Relaxed structures: amorphous Ga75Ge25 oxide

A learned potential made each cell by melting and quenching, and DFT then relaxed it at 0 K.

A cell of the glass, with its volume free (Ga28Ge9O60), relaxed in r2SCAN+rVV10:
97
Lattice="10.4782 0 0 0 10.4782 0 0 0 10.4782" pbc="T T T"
Ga 3.156 0.233 0.072
O 4.662 9.198 0.296
O 0.697 3.91 0.495
Ge 9.868 5.093 0.521
O 2.122 1.788 0.592
O 7.447 7.779 0.573
O 7.308 0.408 0.783
Ge 9.004 0.735 0.904
O 1.817 9.361 0.891
Ga 5.738 1.231 1.143
O 1.678 6.65 1.4
Ga 5.51 4.341 1.612
Ga 2.167 3.305 1.769
O 3.679 4.516 1.783
O 9.464 9.69 1.781
O 4.231 0.407 1.971
O 9.637 1.992 1.989
O 4.696 7.249 2.042
Ga 7.955 8.559 2.104
Ge 4.627 9.076 2.112
O 6.017 2.667 2.249
O 9.616 5.61 2.179
Ga 3.22 6.219 2.287
Ga 0.796 9.344 2.445
O 6.409 5.386 2.857
O 6.263 9.086 2.864
O 1.249 4.266 3.19
Ga 0.742 6.105 3.154
O 2.818 2.348 3.251
Ga 8.253 5.457 3.418
O 0.199 7.893 3.402
Ga 6.018 7.188 3.526
O 7.925 7.325 3.614
O 3.587 9.171 3.621
O 1.455 0.063 3.676
Ga 3.336 0.648 3.716
Ge 9.213 2.259 3.654
O 8.17 3.649 3.864
O 7.83 1.104 3.988
Ga 6.412 2.362 4.003
O 2.474 6.431 3.972
O 4.969 1.253 4.598
Ga 2.326 3.535 4.579
O 10.46 2.142 4.833
O 9.907 5.859 4.845
O 4.811 7.019 4.876
O 9.51 9.696 4.925
Ga 3.099 7.908 5.04
O 4.141 3.939 5.128
Ga 0.459 0.388 5.189
Ga 10.153 7.927 5.246
Ga 7.904 10.364 5.495
O 6.36 3.045 5.757
O 6.634 9.107 5.826
O 2.794 1.765 5.874
Ga 4.92 5.475 5.906
O 1.404 7.967 5.99
Ge 4.555 2.296 6.1
O 1.487 4.232 6.108
Ge 10.32 4.875 6.265
O 6.602 5.851 6.476
O 3.605 9.043 6.545
O 9.059 3.815 6.734
O 8.215 1.099 6.839
O 9.055 7.76 6.798
O 0.935 0.021 6.878
Ge 7.718 2.741 6.896
Ga 7.159 7.513 7.047
Ga 5.251 9.749 6.995
O 3.57 5.905 7.145
O 5.229 1.094 7.314
Ga 2.099 1.262 7.542
Ga 1.919 8.939 7.615
O 4.072 3.269 7.661
O 0.239 5.736 7.734
Ga 2.411 4.267 7.811
O 6.21 8.721 8.243
O 1.347 2.746 8.33
O 6.932 3.331 8.343
Ge 9.731 7.074 8.411
O 7.995 6.545 8.635
O 0.39 8.441 8.772
O 2.649 10.476 8.77
Ge 3.768 6.321 8.874
Ga 5.255 2.713 8.98
O 2.812 7.776 9.108
Ga 7.099 5.038 9.36
O 2.794 5.002 9.466
O 5.416 6.454 9.46
O 9.815 1.117 9.913
Ga 0.7 2.316 9.999
Ga 6.042 8.173 9.994
O 4.728 1.426 10.127
O 10.244 6.604 10.167
O 5.737 4.063 10.3
O 8.437 4.347 10.44
Ga 1.374 7.767 10.367

A cell of the glass, with its volume free (Ga28Ge10O62), relaxed in r2SCAN+rVV10:
100
Lattice="10.731 0 0 0 10.731 0 0 0 10.731" pbc="T T T"
O 7.757 5.073 0.17
O 3.522 0.217 0.388
O 1.164 9.619 0.466
O 2.569 7.509 0.639
O 7.97 2.473 0.742
Ga 6.913 6.608 0.73
O 6.257 0.743 0.801
O 3.384 4.681 0.882
Ga 6.116 2.684 0.954
Ga 0.762 7.798 1.032
Ga 8.173 0.744 1.495
Ga 3.672 6.329 1.503
Ga 0.078 2.56 1.746
O 9.755 8.959 1.663
O 9.569 4.038 1.814
O 5.445 6.686 1.91
O 4.446 2.307 2.034
Ge 3.584 0.755 2.071
Ga 0.46 10.32 2.12
O 10.015 1.019 2.39
O 0.148 6.571 2.399
O 1.829 1.048 2.467
O 7.932 6.611 2.454
O 6.465 3.74 2.574
Ga 8.109 4.685 2.897
Ga 9.417 7.657 2.915
O 1.207 3.507 2.959
O 2.624 5.971 3.024
O 4.211 10.176 2.992
O 7.607 0.183 3.17
Ge 0.868 5.243 3.336
O 1.157 9.043 3.263
Ga 4.87 3.227 3.627
Ga 6.214 6.884 3.671
O 9.855 4.937 4.15
Ga 1.591 1.968 4.192
O 6.476 8.679 4.291
O 3.409 2.052 4.42
O 4.474 7.37 4.372
O 9.232 8.601 4.437
Ge 7.916 9.758 4.405
O 7.121 5.452 4.499
Ga 4.678 9.347 4.524
O 4.418 4.705 4.747
Ge 3.318 6.057 4.734
O 1.506 5.584 5.016
Ga 1.33 9.39 5.008
O 5.787 2.629 5.213
O 1.014 0.468 5.32
O 0.472 2.855 5.59
O 3.126 9.319 5.616
Ge 9.979 4.146 5.728
Ga 6.536 4.237 5.751
Ga 4.351 1.652 5.973
O 5.218 10.677 5.97
O 8.373 3.48 6.073
O 7.992 10.379 6.052
O 0.778 8.267 6.389
O 3.081 6.574 6.576
Ga 1.122 6.367 6.728
Ga 0.794 1.461 6.891
O 10.494 5.136 7.035
O 2.873 2.004 7.084
Ge 6.625 10.726 7.097
Ga 3.485 8.437 7.171
O 6.122 4.891 7.402
O 6.683 1.656 7.589
Ga 8.309 2.405 7.634
O 5.143 7.763 7.577
O 9.878 1.513 7.823
Ga 4.688 5.956 7.954
Ga 0.711 8.739 8.232
O 8.461 6.412 8.493
O 0.78 6.867 8.513
O 1.328 0.665 8.596
O 6.688 9.869 8.623
O 4.43 0.544 8.664
O 3.393 4.963 8.692
O 2.515 8.952 8.654
Ge 2.947 1.412 8.792
O 10.046 9.599 8.909
O 8.281 3.553 9.027
Ga 7.194 5.091 9.018
Ge 10.025 6.141 9.208
Ga 6.117 8.163 9.207
Ga 10.284 0.728 9.548
O 5.814 6.312 9.637
O 2.704 2.628 9.987
O 5.476 3.462 10.127
Ge 3.8 4.007 10.094
O 10.446 4.709 10.059
Ga 5.362 10.703 10.177
O 4.804 8.914 10.305
Ga 9.094 8.95 10.504
O 10.123 7.344 10.554
O 7.407 8.193 10.64
Ga 2.957 9.183 10.553
O 8.895 0.058 10.665
O 10.493 2.296 10.659
Ge 9.087 3.705 10.723

A cell of the glass, with its volume free (Ga28Ge9O60), relaxed in r2SCAN+rVV10:
97
Lattice="10.5334 0 0 0 10.5334 0 0 0 10.5334" pbc="T T T"
O 8.426 7.206 0.032
O 2.044 7.092 0.215
O 7.681 9.66 0.174
Ga 6.341 0.294 0.621
O 3.038 4.292 0.663
Ga 1.26 8.721 0.664
O 7.154 1.875 0.86
O 3.405 0.977 1.067
O 4.611 8.424 1.085
Ga 2.517 2.624 1.248
O 10.385 1.221 1.398
Ga 8.538 8.489 1.358
Ga 2.485 5.801 1.524
O 8.193 3.868 1.691
O 6.293 5.969 1.723
O 10.303 8.662 1.792
Ga 3.922 9.945 2.096
O 2.25 9.148 2.202
O 5.621 0.094 2.314
O 0.921 5.72 2.444
Ga 5.42 7.435 2.45
Ge 7.948 2.209 2.511
O 1.705 2.709 2.847
O 3.812 6.301 2.836
O 7.344 8.273 2.807
O 8.228 0.499 2.871
Ge 0.269 1.734 3.026
Ga 7.161 4.806 2.977
Ga 0.85 8.912 3.422
O 8.68 5.884 3.489
O 9.417 2.68 3.624
O 6.659 2.93 3.573
O 4.725 8.684 3.742
Ga 6.867 10.104 3.655
Ge 10.453 5.797 3.814
O 0.526 0.158 3.886
O 10.396 7.583 4.286
Ge 4.216 5.586 4.431
O 6.024 5.661 4.401
Ga 8.455 7.605 4.432
O 3.422 4.093 4.583
O 2.127 9.136 4.945
O 7.718 9.116 5.136
O 6.11 0.407 5.153
O 0.75 2.167 5.204
O 0.375 4.786 5.174
Ge 3.743 8.54 5.228
O 3.089 1.123 5.309
Ga 6.749 2.213 5.401
Ge 1.445 0.433 5.471
Ga 1.867 3.64 5.465
Ga 9.508 2.956 5.69
O 7.823 3.885 5.721
O 3.7 6.784 5.669
O 8.69 6.585 6.003
O 8.397 1.446 6.065
Ga 7.145 5.565 6.152
Ge 6.362 9.384 6.33
O 4.559 9.438 6.445
O 5.371 2.44 6.703
O 6.25 7.538 6.677
O 0.434 10.355 6.688
Ge 3.718 1.792 6.835
O 2.697 3.264 7.12
O 5.831 5.081 7.321
O 10.308 3.104 7.359
Ga 9.742 6.913 7.502
Ga 4.901 6.69 7.746
Ga 8.273 1.019 7.844
O 0.921 7.579 7.829
O 7.041 10.031 7.86
O 3.153 0.612 7.973
O 9.181 8.527 8.168
Ga 5.88 3.494 8.337
Ga 0.287 9.515 8.277
O 9.056 5.49 8.431
O 3.615 8.022 8.474
O 3.642 5.562 8.641
O 7.367 2.388 8.694
Ge 10.207 4.207 8.66
O 9.662 0.51 8.937
Ga 2.195 6.732 8.872
O 1.229 4.949 9.006
Ga 2.839 3.914 9.087
Ga 7.663 8.637 9.14
O 4.37 2.789 9.228
O 6.11 7.47 9.359
Ga 3.566 1.09 9.682
Ga 4.656 8.645 9.796
O 1.261 9.903 9.837
O 5.085 10.443 9.848
O 6.648 4.505 9.853
O 1.87 2.256 9.967
O 9.747 3.194 10.049
Ga 0.16 1.442 10.14
Ga 7.889 3.234 10.369
Ga 6.946 6.14 10.511

A cell of the glass, with its volume free (Ga28Ge9O60), relaxed in r2SCAN+rVV10:
97
Lattice="10.6223 0 0 0 10.6223 0 0 0 10.6223" pbc="T T T"
Ga 9.637 1.01 0.071
Ga 3.317 7.494 0.22
O 0.225 2.591 0.392
O 1.563 8.36 0.383
O 6.362 3.72 0.49
Ga 7.449 5.134 0.59
O 1.214 5.35 0.717
Ge 10.483 4.281 0.825
O 5.814 10.398 1.011
O 3.853 6.011 1.11
O 0.518 0.242 1.19
O 2.98 3.243 1.194
Ga 1.726 1.902 1.381
O 3.038 0.607 1.597
O 8.616 0.802 1.691
Ge 2.693 4.882 1.692
O 9.454 8.612 1.653
Ga 2.012 9.66 1.704
O 3.527 8.555 1.891
O 8.227 5.976 1.963
Ga 4.79 0.853 2.055
O 6.376 7.975 2.426
O 5.962 2.148 2.586
O 10.124 4.078 2.551
Ga 8.13 7.729 2.601
Ga 9.837 10.254 2.616
Ga 7.865 1.844 3.033
Ge 4.892 8.567 2.986
O 4.903 4.836 3.238
O 1.532 2.114 3.273
O 0.932 9.64 3.336
O 7.61 3.706 3.359
O 2.229 5.175 3.401
O 4.86 10.251 3.523
Ga 8.832 5.11 3.584
Ge 5.812 3.506 3.807
O 9.579 1.609 3.984
Ga 0.144 3.055 4.13
O 8.634 6.902 4.228
O 8.981 9.584 4.236
Ga 3.717 5.733 4.316
O 4.265 7.572 4.32
O 4.273 2.033 4.445
O 7.139 1.059 4.677
Ge 2.593 1.736 4.651
O 9.954 4.467 5.013
Ga 5.423 0.403 5.136
Ge 1.084 9.791 5.089
O 2.624 0.023 5.159
Ga 8.837 0.557 5.419
O 6.083 3.825 5.502
Ga 9.275 8.101 5.476
O 1.5 2.665 5.69
O 0.584 8.222 5.711
O 5.821 9.319 5.831
O 0.037 0.222 6.096
O 3.945 5.924 6.153
Ga 4.662 7.768 6.183
Ga 6.763 2.619 6.631
Ga 10.243 5.019 6.723
O 5.406 1.274 6.803
O 8.443 1.855 6.84
O 9.466 6.822 6.935
O 8.636 9.467 6.88
O 3.272 8.646 7.042
O 1.324 5.93 7.217
O 6.091 7.405 7.434
Ga 6.84 9.152 7.361
Ga 1.463 2.372 7.605
Ga 0.551 7.52 7.633
O 8.573 4.531 7.712
Ga 3.021 5.3 7.652
O 2.755 0.971 7.773
O 3.068 3.455 7.94
O 0.257 3.716 7.912
Ga 10.053 10.327 7.991
Ga 4.371 2.118 8.114
Ge 2.735 9.858 8.131
O 1.031 9.256 8.241
Ga 9.272 2.803 8.263
O 6.074 3.304 8.283
O -0.001 1.367 8.577
Ga 8.765 6.004 8.822
O 6.539 10.019 8.886
O 3.726 6.311 9.023
Ga 5.509 6.805 9.08
O 10.145 7.187 9.313
O 8.241 2.049 9.714
O 7.153 6.263 9.743
O 3.484 9.934 9.699
O 5.086 1.477 9.785
Ge 6.514 2.561 9.843
O 9.506 9.954 9.776
Ge 5.271 9.937 10.07
O 5.067 8.117 10.301
O 9.151 4.708 10.393
Ga 10.345 8.486 10.619

A cell of the glass, with its volume free (Ga28Ge10O62), relaxed in r2SCAN+rVV10:
100
Lattice="10.6754 0 0 0 10.6754 0 0 0 10.6754" pbc="T T T"
O 6.479 2.45 0.098
Ga 4.928 9.679 0.075
O 8.375 0.296 0.215
O 0.905 0.364 0.299
O 3.948 6.572 0.485
Ga 5.818 6.811 0.631
O 1.311 8.016 0.599
O 1.429 2.978 0.769
Ga 9.875 9.865 0.82
O 3.855 1.666 0.881
Ge 10.58 7.039 0.917
Ge 7.074 1.096 1.06
Ge 3.133 3.267 1.236
Ga 10.321 4.081 1.276
O 3.594 9.403 1.303
O 9.385 8.186 1.436
O 5.804 10.636 1.379
Ga 2.85 7.714 1.546
O 8.375 4.687 1.591
Ge 0.789 1.463 1.719
O 0.374 5.631 1.829
O 10.121 0.37 2.302
O 5.919 7.295 2.33
Ga 3.921 0.299 2.366
O 10.53 2.783 2.615
O 7.519 1.74 2.655
O 3.412 4.05 2.719
O 2.136 1.111 2.833
Ge 7.653 4.831 3.188
O 6.056 4.134 3.294
O 2.578 7.123 3.259
Ga 9.213 1.787 3.411
O 7.647 9.386 3.549
Ge 6.847 7.855 3.682
O 4.991 1.086 3.756
Ga 6.184 2.415 3.94
O 7.848 6.391 3.986
O 3.457 9.881 3.984
O 8.614 3.69 4.168
Ga 1.862 0.078 4.392
O 0.7 9.368 4.35
Ga 3.11 4.389 4.496
Ge 1.6 7.868 4.499
O 0.223 6.786 4.785
O 9.314 0.826 4.944
O 1.392 4.163 4.933
O 5.522 8.256 4.882
Ga 5.045 10.231 4.977
Ga 8.326 9.932 5.225
O 4.223 5.494 5.538
O 6.7 2.534 5.731
O 3.836 3.044 5.734
O 8.358 8.18 5.847
O 1.457 1.161 5.867
Ge 9.599 7.031 5.913
Ga 4.272 7.284 5.903
O 6.67 10.598 5.865
Ga 8.078 3.83 5.97
O 2.577 7.979 5.968
Ga 0.218 4.343 6.191
O 9.305 5.361 6.27
O 4.026 0.157 6.521
Ga 10.342 1.14 6.532
O 9.676 2.942 6.557
Ga 3.042 1.736 6.736
Ga 5.053 4.068 6.728
O 6.722 4.916 6.656
O 9.65 10.137 7.045
Ga 6.594 1.222 7.251
O 10.649 7.323 7.506
O 4.692 8.208 7.568
Ga 3.578 9.661 7.884
O 5.312 2.428 7.998
O 0.375 4.414 8.105
Ga 0.123 9.095 8.067
O 8.175 1.67 8.197
O 7.49 7.07 8.166
O 4.942 5.307 8.277
O 1.785 9.863 8.347
O 0.028 1.511 8.417
Ge 6.808 5.499 8.427
Ga 6.391 8.47 8.353
O 6.863 10.214 8.447
O 2.75 1.97 8.575
Ga 9.56 3.03 8.637
Ge 0.549 6.051 8.719
O 8.045 4.263 8.792
O 2.24 6.348 8.827
Ga 8.589 0.03 8.946
Ga 1.474 0.843 9.306
O 4.277 10.669 9.363
Ga 4.419 2.031 9.619
Ga 3.667 5.555 9.622
O 9.826 9.449 9.584
O 10.119 6.234 10.04
O 5.927 8.278 10.181
O 6.54 5.446 10.336
O 3.816 3.858 10.369
O 9.483 3.162 10.549
Ga 7.673 3.919 10.651

A cell of the glass, with its volume free (Ga28Ge9O60), relaxed in r2SCAN+rVV10:
97
Lattice="10.7169 0 0 0 10.7169 0 0 0 10.7169" pbc="T T T"
O 8.388 4.746 0.038
O 10.488 6.185 0.247
Ga 6.643 8.734 0.285
Ga 5.131 1.106 0.422
O 0.711 0.858 0.493
O 8.484 2.209 0.532
O 3.514 10.606 0.53
O 5.921 2.922 0.751
O 2.151 8.219 0.807
O 2.332 3.753 0.899
Ga 10.042 4.515 0.856
O 5.102 7.945 0.873
Ga 7.972 0.309 1.077
O 10.516 8.92 1.396
O 6.296 5.588 1.522
O 7.831 9.164 1.644
Ge 3.563 7.82 1.672
Ge 0.168 10.556 1.818
O 6.382 0.716 1.927
O 4.091 1.683 2.168
O 10.483 3.602 2.345
Ga 3.275 0.057 2.405
O 9.423 0.697 2.426
Ga 3.135 3.277 2.42
Ga 9.206 8.252 2.592
Ga 6.081 2.431 2.668
O 3.633 6.366 2.656
Ge 5.239 5.631 2.868
O 1.467 0.238 2.964
O 4.755 3.94 3.04
O 3.694 9.088 3.034
Ge 9.502 2.413 3.113
O 8.729 6.6 3.056
O 7.868 2.968 3.429
O 10.264 8.908 4.051
O 2.567 2.835 4.152
O 5.972 6.048 4.37
Ga 1.502 1.325 4.535
O 10.452 1.991 4.535
O 5.853 2.154 4.56
Ga 7.733 6.43 4.559
O 3.388 0.436 4.704
Ga 3.94 9.39 4.928
Ga 4.13 2.193 5.062
Ga 7.305 3.127 5.347
O 8.364 4.844 5.468
O 5.53 8.728 5.505
O 8.292 7.937 5.643
Ge 10.066 8.193 5.623
O 10.623 6.534 6.003
O 8.396 1.889 6.199
O 2.97 8.428 6.225
O 1.224 1.188 6.378
Ga 10.24 2.066 6.561
Ge 9.701 5.183 6.642
O 6.242 3.755 6.784
Ga 4.639 7.513 6.818
O 3.865 2.472 6.863
O 10.675 3.806 6.916
O 6.443 6.774 6.927
Ga 6.947 8.619 6.881
O 0.089 9.153 6.92
O 6.006 0.731 7.305
O 3.95 5.937 7.405
Ga 2.602 1.393 7.576
Ga 7.847 0.944 7.731
Ga 6.791 5.226 7.743
Ga 1.831 8.864 7.685
O 8.141 9.798 7.692
Ga 5.5 2.471 7.961
O 8.679 5.525 8.09
O 5.384 8.707 8.136
O 9.814 1.117 8.235
O 3.081 10.388 8.242
Ga 5.076 10.447 8.621
Ga 9.738 9.679 8.725
O 2.133 4.451 8.782
Ge 3.004 5.967 8.843
O 1.834 7.307 8.803
O 7.283 2.389 8.9
O 1.9 1.806 9.234
O 0.918 9.608 9.34
O 4.594 1.577 9.368
O 6.173 4.647 9.416
O 9.79 7.936 9.363
Ga 8.846 6.421 9.823
O 7.132 7.216 10.043
Ga 2.128 0.088 10.07
Ga 9.904 1.592 10.093
Ge 1.724 3.374 10.05
O 10.684 3.343 10.19
O 6.167 10.368 10.235
O 3.856 6.05 10.345
O 9.072 10.606 10.311
Ge 7.271 3.379 10.405
Ga 0.685 7.814 10.424
Ga 5.669 6.096 10.603
